Relaxed structures: P31c Si3N4(10-10) on I4/mmm Ca4Sb2O(001)

3 cells of Si3N4(10-10) on 6 of Ca4Sb2O(001), with [1-213] along [010]; the film is strained by +3.2% and −2.4% in the plane and −0.3% along its normal. The learned potential PET-MAD placed the film on the substrate, for up to three pairs of terminations. DFT then relaxed up to 6 Å on each side of the interface, with the rest of the substrate held and the rest of the film rigid, and the same atoms of each slab alone.

The strained slab of P31c Si3N4(10-10) alone (144 N and 108 Si atoms), relaxed in r2SCAN+rVV10:
252
Lattice="9.358 0 0 0 14.0369 0 0 0 32" pbc="T T F"
Si 7.746 1.959 6.611
Si 1.508 6.638 6.612
Si 4.628 11.317 6.612
N 8.89 3.175 6.724
N 2.652 7.854 6.724
N 5.771 12.533 6.724
N 2.072 2.012 6.873
N 5.191 6.691 6.873
N 8.31 11.369 6.873
N 7.731 0.383 7.065
N 6.48 2.987 7.089
N 1.492 5.062 7.065
N 0.242 7.666 7.09
N 4.612 9.741 7.065
N 3.361 12.345 7.09
Si 1.174 3.299 7.221
Si 4.294 7.978 7.221
Si 7.413 12.656 7.221
N 4.487 1.04 7.476
N 7.606 5.719 7.476
N 1.368 10.398 7.476
Si 7.718 4.09 7.692
Si 1.479 8.769 7.692
Si 4.598 13.448 7.692
Si 3.033 1.765 8.193
Si 5.427 2.239 8.222
Si 6.152 6.444 8.193
Si 8.546 6.918 8.222
Si 9.272 11.123 8.193
Si 2.307 11.597 8.222
Si 7.723 0.499 8.882
N 4.096 3.084 8.893
Si 1.484 5.178 8.882
N 7.216 7.762 8.893
Si 4.604 9.857 8.882
N 0.977 12.442 8.893
N 1.254 3.509 9.028
N 4.374 8.188 9.028
N 7.493 12.867 9.028
N 9.209 1.115 9.376
N 6.453 1.493 9.399
N 8.003 3.735 9.366
N 2.97 5.794 9.376
N 0.215 6.172 9.399
N 1.765 8.414 9.366
N 6.089 10.473 9.376
N 3.334 10.851 9.399
N 4.884 13.093 9.366
N 2.592 0.605 9.476
N 5.711 5.284 9.476
N 8.831 9.963 9.476
Si 4.154 4.572 9.792
Si 7.273 9.251 9.792
Si 1.034 13.93 9.792
Si 9.335 2.773 9.891
Si 3.096 7.452 9.891
Si 6.216 12.131 9.891
Si 6.949 4.542 10.442
Si 0.711 9.221 10.442
Si 3.83 13.9 10.442
Si 6.188 1.662 11.068
Si 9.307 6.341 11.068
Si 3.068 11.02 11.068
N 4.652 0.992 11.451
N 6.236 3.336 11.472
N 3.813 4.503 11.518
N 7.772 5.671 11.451
N 9.355 8.015 11.472
N 6.932 9.181 11.518
N 1.533 10.35 11.451
N 3.117 12.694 11.472
N 0.694 13.861 11.518
N 0.007 2.652 11.62
N 3.126 7.331 11.62
N 6.245 12.01 11.62
N 7.313 0.642 11.923
N 1.075 5.321 11.923
N 4.194 10 11.923
Si 8.973 1.026 12.193
Si 2.735 5.704 12.193
Si 5.854 10.383 12.193
Si 5.061 3.925 12.586
Si 8.181 8.604 12.586
Si 1.942 13.283 12.586
Si 0.383 3.925 12.737
Si 3.502 8.604 12.737
Si 6.621 13.283 12.737
Si 4.294 1.025 13.133
Si 7.413 5.704 13.133
Si 1.175 10.383 13.133
N 2.632 0.644 13.401
N 5.752 5.323 13.401
N 8.871 10.002 13.401
N 4.637 2.652 13.693
N 7.756 7.332 13.693
N 1.518 12.011 13.693
N 8.477 4.494 13.774
N 2.239 9.173 13.774
N 5.358 13.852 13.774
N 0.002 0.991 13.879
N 1.543 3.343 13.906
N 3.121 5.67 13.879
N 4.662 8.022 13.906
N 6.241 10.349 13.879
N 7.781 12.7 13.906
Si 1.537 1.649 14.303
Si 4.656 6.329 14.303
Si 7.775 11.008 14.303
Si 2.279 4.576 14.892
Si 5.399 9.255 14.892
Si 8.518 13.934 14.892
Si 4.631 2.78 15.428
Si 7.75 7.459 15.428
Si 1.511 12.138 15.428
Si 8.833 4.621 15.465
Si 2.594 9.3 15.465
Si 5.714 13.979 15.465
N 7.236 0.743 15.715
N 0.998 5.422 15.715
N 4.117 10.101 15.715
N 4.524 1.116 15.972
N 1.779 1.44 16.007
N 6.084 3.456 16.035
N 3.342 3.782 16.002
N 7.644 5.795 15.972
N 4.898 6.12 16.007
N 9.204 8.135 16.035
N 6.461 8.461 16.002
N 1.405 10.474 15.972
N 8.018 10.799 16.007
N 2.965 12.814 16.035
N 0.223 13.14 16.002
N 8.796 3.083 16.294
N 2.558 7.762 16.294
N 5.677 12.441 16.294
Si 7.274 2.282 16.542
Si 1.035 6.96 16.542
Si 4.155 11.639 16.542
Si 3.07 0.441 16.579
Si 6.189 5.12 16.579
Si 9.309 9.798 16.579
Si 0.719 2.237 17.117
Si 3.839 6.917 17.117
Si 6.958 11.595 17.117
Si 3.097 3.988 17.705
Si 6.216 8.667 17.705
Si 9.336 13.346 17.705
N 9.34 1.003 18.1
N 1.561 3.332 18.13
N 3.101 5.682 18.1
N 4.681 8.01 18.13
N 6.22 10.361 18.1
N 7.8 12.689 18.13
N 6.917 2.156 18.233
N 0.678 6.835 18.233
N 3.797 11.514 18.233
N 3.074 0.312 18.313
N 6.193 4.992 18.313
N 9.312 9.67 18.313
N 4.194 2.981 18.606
N 7.313 7.66 18.606
N 1.075 12.339 18.606
Si 5.854 3.365 18.876
Si 8.973 8.044 18.876
Si 2.735 12.723 18.876
Si 8.181 1.586 19.269
Si 1.942 6.265 19.269
Si 5.061 10.944 19.269
Si 3.502 1.585 19.421
Si 6.621 6.264 19.421
Si 0.383 10.943 19.421
Si 1.175 3.364 19.816
Si 4.294 8.043 19.816
Si 7.413 12.722 19.816
N 8.871 2.984 20.084
N 2.632 7.663 20.084
N 5.752 12.342 20.084
N 7.756 0.313 20.377
N 1.518 4.992 20.377
N 4.637 9.671 20.377
N 4.668 0.998 20.534
N 2.239 2.155 20.457
N 7.787 5.677 20.534
N 5.358 6.834 20.457
N 1.549 10.356 20.534
N 8.477 11.513 20.457
N 6.209 3.333 20.556
N 9.328 8.012 20.556
N 3.089 12.691 20.556
Si 7.745 4.001 20.932
Si 1.506 8.68 20.932
Si 4.625 13.359 20.932
Si 5.382 2.206 21.555
Si 8.501 6.885 21.555
Si 2.262 11.564 21.555
Si 7.756 0.434 22.102
Si 1.518 5.113 22.102
Si 4.637 9.792 22.102
Si 2.583 2.229 22.191
Si 5.702 6.908 22.191
Si 8.822 11.587 22.191
N 4.136 2.952 22.504
N 7.255 7.631 22.504
N 1.017 12.31 22.504
N 6.431 1.398 22.633
N 1.395 3.45 22.613
N 8.003 3.829 22.603
N 0.192 6.077 22.633
N 4.514 8.129 22.613
N 1.764 8.508 22.603
N 3.311 10.756 22.633
N 7.633 12.808 22.613
N 4.884 13.187 22.603
N 9.04 1.161 22.955
N 2.801 5.84 22.955
N 5.921 10.519 22.955
N 2.523 0.745 23.096
Si 9.268 2.822 23.097
N 5.643 5.423 23.096
Si 3.029 7.501 23.097
N 8.762 10.102 23.096
Si 6.149 12.18 23.097
Si 4.578 4.105 23.795
Si 6.969 4.578 23.768
Si 7.697 8.784 23.795
Si 0.73 9.257 23.768
Si 1.459 13.463 23.795
Si 3.85 13.936 23.768
Si 6.141 1.757 24.3
Si 9.26 6.436 24.3
Si 3.022 11.115 24.3
N 6.03 3.382 24.517
N 9.149 8.061 24.517
N 2.911 12.74 24.517
Si 8.956 0.949 24.77
Si 2.717 5.628 24.77
Si 5.836 10.307 24.77
N 4.902 0.646 24.906
N 9.278 2.716 24.92
N 8.022 5.325 24.906
N 3.039 7.395 24.92
N 1.783 10.004 24.906
N 6.158 12.074 24.92
N 3.604 4.338 25.107
N 6.723 9.017 25.107
N 0.485 13.696 25.107
N 7.314 0.841 25.268
N 1.076 5.52 25.268
N 4.195 10.199 25.268
Si 9.292 4.298 25.358
Si 3.053 8.977 25.358
Si 6.172 13.656 25.358

The strained slab of P31c Si3N4(10-10) alone (144 N and 108 Si atoms), relaxed in r2SCAN+rVV10:
252
Lattice="9.358 0 0 0 14.0369 0 0 0 33.6" pbc="T T F"
N 3.024 0.763 6.638
N 6.146 5.443 6.638
N 9.264 10.121 6.638
N 8.691 4.102 6.722
N 2.452 8.781 6.722
N 5.57 13.46 6.722
N 2.215 3.647 7.235
N 5.334 8.326 7.235
N 8.453 13.004 7.235
Si 7.208 4.348 7.298
Si 0.969 9.027 7.298
Si 4.087 13.705 7.298
Si 2.793 2.093 7.523
Si 5.912 6.773 7.523
Si 9.032 11.452 7.523
Si 0.479 3.615 7.798
Si 3.598 8.294 7.797
Si 6.717 12.973 7.797
Si 8.865 0.386 8.462
Si 2.627 5.065 8.462
Si 5.746 9.744 8.462
N 9.114 2.165 8.71
N 2.875 6.844 8.709
N 5.994 11.523 8.709
N 6.709 3.679 8.844
N 0.469 8.357 8.844
N 3.588 13.034 8.844
N 7.25 0.125 8.979
N 1.012 4.804 8.98
N 4.13 9.483 8.98
N 2.779 1.697 9.19
N 5.898 6.377 9.19
N 9.017 11.056 9.19
N 3.894 4.271 9.37
N 7.013 8.949 9.369
N 0.774 13.628 9.369
Si 2.423 0.047 9.636
Si 5.543 4.727 9.636
Si 8.662 9.405 9.636
Si 7.918 2.878 9.899
Si 1.679 7.557 9.898
Si 4.797 12.236 9.898
Si 3.199 2.94 10.29
Si 6.318 7.62 10.29
Si 0.079 12.299 10.289
Si 7.037 0.066 10.644
Si 0.799 4.745 10.644
Si 3.918 9.424 10.644
N 8.534 4.255 10.886
N 2.295 8.934 10.886
N 5.414 13.613 10.886
N 7.418 1.703 11.136
N 1.18 6.382 11.136
N 4.298 11.061 11.136
N 1.923 3.556 11.253
N 5.914 4.652 11.318
N 5.042 8.236 11.253
N 9.034 9.331 11.317
N 8.162 12.915 11.253
N 2.795 14.009 11.318
N 4.347 2.328 11.417
N 7.466 7.007 11.417
N 1.228 11.686 11.417
Si 4.332 0.612 11.764
Si 7.452 5.291 11.764
Si 1.213 9.97 11.764
Si 5.093 3.583 12.367
Si 8.211 8.262 12.367
Si 1.973 12.941 12.367
Si 7.454 1.814 12.891
Si 2.299 3.655 12.928
Si 1.216 6.493 12.891
Si 5.418 8.334 12.928
Si 4.335 11.172 12.891
Si 8.537 13.013 12.928
N 3.821 4.457 13.178
N 6.94 9.136 13.178
N 0.702 13.815 13.178
N 7.348 0.15 13.436
N 1.109 4.83 13.436
N 4.229 9.508 13.436
N 4.603 0.475 13.47
N 8.908 2.49 13.498
N 6.165 2.817 13.465
N 7.722 5.154 13.47
N 2.669 7.169 13.498
N 9.285 7.495 13.465
N 1.483 9.833 13.47
N 5.788 11.848 13.498
N 3.046 12.174 13.465
N 2.262 2.117 13.757
N 5.381 6.796 13.757
N 8.501 11.475 13.757
Si 0.74 1.316 14.005
Si 9.013 4.154 14.042
Si 3.859 5.995 14.005
Si 2.774 8.833 14.042
Si 6.978 10.674 14.005
Si 5.894 13.511 14.042
Si 3.543 1.272 14.58
Si 6.662 5.951 14.58
Si 0.424 10.63 14.58
Si 5.921 3.022 15.168
Si 9.04 7.701 15.168
Si 2.801 12.38 15.168
N 2.805 0.037 15.564
N 4.385 2.366 15.593
N 5.925 4.716 15.564
N 7.504 7.045 15.593
N 9.044 9.395 15.564
N 1.266 11.723 15.593
N 0.382 1.19 15.697
N 3.502 5.869 15.697
N 6.621 10.548 15.697
N 9.017 4.026 15.776
N 2.778 8.705 15.776
N 5.897 13.383 15.776
N 7.017 2.015 16.07
N 0.779 6.694 16.07
N 3.898 11.373 16.07
Si 8.678 2.399 16.34
Si 2.439 7.078 16.34
Si 5.558 11.757 16.34
Si 1.646 0.62 16.733
Si 4.765 5.299 16.733
Si 7.885 9.978 16.733
Si 6.325 0.62 16.884
Si 0.087 5.298 16.884
Si 3.206 9.977 16.884
Si 3.998 2.398 17.28
Si 7.117 7.077 17.28
Si 0.879 11.756 17.28
N 2.337 2.018 17.547
N 5.456 6.697 17.547
N 8.575 11.376 17.547
N 4.341 4.026 17.84
N 7.461 8.705 17.84
N 1.222 13.384 17.84
N 5.062 1.189 17.92
N 8.182 5.868 17.92
N 1.943 10.547 17.92
N 9.064 2.365 18.026
N 2.826 7.044 18.026
N 5.945 11.723 18.026
N 7.486 0.037 18.053
N 1.247 4.716 18.053
N 4.366 9.395 18.053
Si 1.241 3.023 18.45
Si 4.36 7.702 18.45
Si 7.48 12.381 18.45
Si 8.222 1.271 19.039
Si 1.983 5.95 19.039
Si 5.103 10.629 19.039
Si 5.418 1.315 19.612
Si 4.335 4.153 19.574
Si 8.537 5.994 19.612
Si 7.454 8.832 19.574
Si 2.299 10.673 19.612
Si 1.216 13.511 19.574
N 6.94 2.117 19.862
N 0.702 6.796 19.862
N 3.821 11.475 19.862
N 9.285 0.477 20.149
N 4.229 2.49 20.119
N 3.046 5.156 20.149
N 7.348 7.169 20.119
N 6.165 9.835 20.149
N 1.109 11.848 20.119
N 2.669 0.15 20.182
N 1.483 2.814 20.154
N 5.788 4.829 20.182
N 4.603 7.493 20.154
N 8.908 9.508 20.182
N 7.722 12.172 20.154
N 8.501 4.457 20.441
N 2.262 9.136 20.441
N 5.381 13.815 20.441
Si 2.774 1.814 20.726
Si 6.978 3.655 20.689
Si 5.894 6.493 20.726
Si 0.74 8.334 20.689
Si 9.013 11.172 20.726
Si 3.859 13.013 20.689
Si 0.424 3.611 21.264
Si 3.543 8.29 21.264
Si 6.662 12.969 21.264
Si 9.03 0.629 21.853
Si 2.791 5.308 21.853
Si 5.91 9.987 21.853
N 9.035 2.345 22.201
N 2.797 7.024 22.201
N 5.916 11.703 22.201
N 7.486 0.004 22.299
N 1.248 4.683 22.299
N 4.367 9.362 22.299
N 6.597 3.543 22.362
N 0.359 8.222 22.362
N 3.478 12.901 22.362
N 2.739 1.702 22.479
N 5.858 6.381 22.479
N 8.977 11.06 22.479
N 3.861 4.266 22.739
N 6.98 8.945 22.739
N 0.741 13.624 22.739
Si 2.369 0.066 22.97
Si 5.488 4.745 22.97
Si 8.607 9.424 22.97
Si 7.891 2.959 23.322
Si 1.653 7.638 23.322
Si 4.772 12.317 23.322
Si 3.242 2.883 23.716
Si 6.361 7.562 23.716
Si 0.122 12.241 23.716
Si 7.117 0.069 23.985
Si 0.878 4.748 23.985
Si 3.998 9.427 23.985
N 8.579 4.301 24.223
N 2.341 8.98 24.223
N 5.46 13.659 24.223
N 7.489 1.72 24.424
N 1.25 6.399 24.424
N 4.37 11.078 24.424
N 2.598 0.13 24.629
N 5.717 4.809 24.629
N 8.836 9.488 24.629
N 2.023 3.669 24.764
N 5.143 8.348 24.764
N 8.262 13.027 24.764
N 4.446 2.188 24.913
N 7.566 6.867 24.913
N 1.327 11.546 24.913
Si 4.208 0.406 25.146
Si 7.328 5.085 25.146
Si 1.089 9.764 25.146
Si 5.172 3.638 25.826
Si 8.291 8.317 25.826
Si 2.052 12.996 25.826
Si 7.469 2.096 26.086
Si 1.23 6.775 26.086
Si 4.349 11.454 26.086
Si 2.497 4.338 26.321
Si 5.616 9.017 26.321
Si 8.735 13.697 26.321
N 6.912 3.655 26.396
N 0.673 8.334 26.396
N 3.793 13.013 26.396
N 4.015 4.185 26.862
N 7.135 8.864 26.862
N 0.896 13.543 26.862
N 7.629 0.74 26.953
N 1.39 5.419 26.953
N 4.51 10.098 26.953
